Relaxed structures: GaSb/In0.125Al0.875As0.5625Sb0.4375 on GaSb(001)

Each layer is strained to the substrate's lattice, and an alloy is one quasirandom cell.

Bulk In0.125Al0.875As0.5625Sb0.4375, strained in its (001) plane (14 Al, 9 As, 2 In and 7 Sb atoms), relaxed in r2SCAN+rVV10:
32
Lattice="8.6394 0 0 0 8.6394 0 0 0 11.4782" pbc="T T T"
In 0.124 8.538 0.696
Al 4.167 0.004 0.823
Al 0.045 4.408 0.785
Al 4.288 4.312 0.888
As 6.522 4.269 2.129
Sb 6.428 0.071 2.205
As 2.13 4.354 2.213
As 2.204 8.614 2.312
Al 2.073 2.186 3.524
Al 6.608 2.289 3.635
Al 2.157 6.461 3.615
In 6.476 6.387 3.733
As 0.069 2.184 5.002
Sb 4.29 2.188 5.018
As 0.147 6.469 5.07
As 4.165 6.459 5.076
Al 0.123 0.006 6.347
Al 0.138 4.321 6.363
Al 4.189 8.532 6.447
Al 4.172 4.43 6.464
As 2.129 4.34 7.84
Sb 6.495 4.357 7.795
Sb 6.509 8.591 7.818
As 2.121 8.611 7.854
Al 2.16 2.179 9.112
Al 2.065 6.442 9.229
Al 6.453 2.165 9.288
Al 6.596 6.457 9.411
Sb 0.048 2.256 10.692
As 0.063 6.352 10.712
Sb 4.243 2.173 10.769
Sb 4.278 6.462 10.786

A superlattice of the two layers (20 Al, 15 As, 24 Ga, 4 In and 33 Sb atoms), relaxed in r2SCAN:
96
Lattice="8.6394 0 0 0 8.6394 0 0 0 35.5635" pbc="T T T"
Ga 0.02 0.014 0.693
Ga 0.05 4.321 0.739
Ga 4.278 4.398 0.835
Ga 4.309 8.573 0.752
Sb 6.497 8.628 2.242
Sb 2.15 0.012 2.279
Sb 6.504 4.346 2.262
Sb 2.14 4.323 2.352
Ga 2.159 2.149 3.837
Ga 6.484 2.163 3.77
Ga 2.134 6.505 3.83
Ga 6.51 6.491 3.808
Sb 4.336 2.158 5.335
Sb 8.625 2.156 5.341
Sb 4.327 6.489 5.325
Sb 8.636 6.491 5.373
Ga 4.326 0.001 6.87
Ga 8.634 0.01 6.886
Ga 4.324 4.325 6.864
Ga 8.636 4.315 6.879
Sb 2.161 0.005 8.402
Sb 6.479 0.003 8.408
Sb 2.162 4.318 8.406
Sb 6.478 4.32 8.412
Ga 2.158 2.157 9.943
Ga 6.482 2.155 9.941
Ga 2.156 6.485 9.938
Ga 6.482 6.487 9.937
Sb 4.322 2.144 11.463
Sb 8.636 2.155 11.484
Sb 4.323 6.495 11.461
Sb 8.634 6.485 11.478
Ga 4.319 -0.001 13.022
Ga 4.332 4.319 12.954
Ga 8.625 4.323 13.009
Ga 8.638 8.636 13.032
Sb 2.186 4.325 14.474
Sb 6.448 4.316 14.532
Sb 6.471 0 14.573
Sb 2.165 8.631 14.565
Ga 2.179 2.203 16.03
Ga 6.453 2.174 16.099
Ga 2.193 6.432 16.059
Ga 6.441 6.461 16.088
Sb 0.028 2.263 17.546
Sb 0.009 6.35 17.534
Sb 4.279 2.175 17.636
Sb 4.301 6.452 17.674
In 0.113 8.615 19.108
Al 4.184 0.01 19.179
Al 0.016 4.315 19.228
Al 4.306 4.293 19.259
Sb 6.414 0.083 20.612
As 6.501 4.236 20.558
As 2.145 4.33 20.599
As 2.224 8.621 20.688
Al 2.094 2.177 21.934
Al 2.162 6.456 21.997
Al 6.586 2.274 22.074
In 6.477 6.386 22.124
As 0.074 2.177 23.403
Sb 4.284 2.182 23.46
As 0.152 6.466 23.46
As 4.164 6.455 23.474
Al 0.125 -0.001 24.752
Al 0.138 4.32 24.766
Al 4.171 4.435 24.881
Al 4.187 8.519 24.865
As 2.125 4.344 26.25
Sb 6.498 4.358 26.212
Sb 6.511 8.588 26.232
As 2.118 8.606 26.264
Al 2.159 2.178 27.519
Al 2.062 6.443 27.642
Al 6.455 2.163 27.707
Al 6.598 6.459 27.832
Sb 0.057 2.255 29.108
As 0.068 6.358 29.13
Sb 4.237 2.172 29.182
Sb 4.271 6.467 29.202
In 0.137 8.54 30.603
Al 4.154 0.006 30.725
Al 0.055 4.413 30.675
Al 4.277 4.314 30.777
As 6.522 4.276 31.986
Sb 6.424 0.073 32.087
As 2.129 4.361 32.132
As 2.207 8.614 32.246
Al 2.063 2.197 33.451
Al 6.613 2.306 33.487
In 6.474 6.382 33.601
Al 2.166 6.457 33.564
As 0.028 2.198 34.893
Sb 4.324 2.211 34.888
As 4.21 6.446 34.999
As 0.112 6.465 34.974
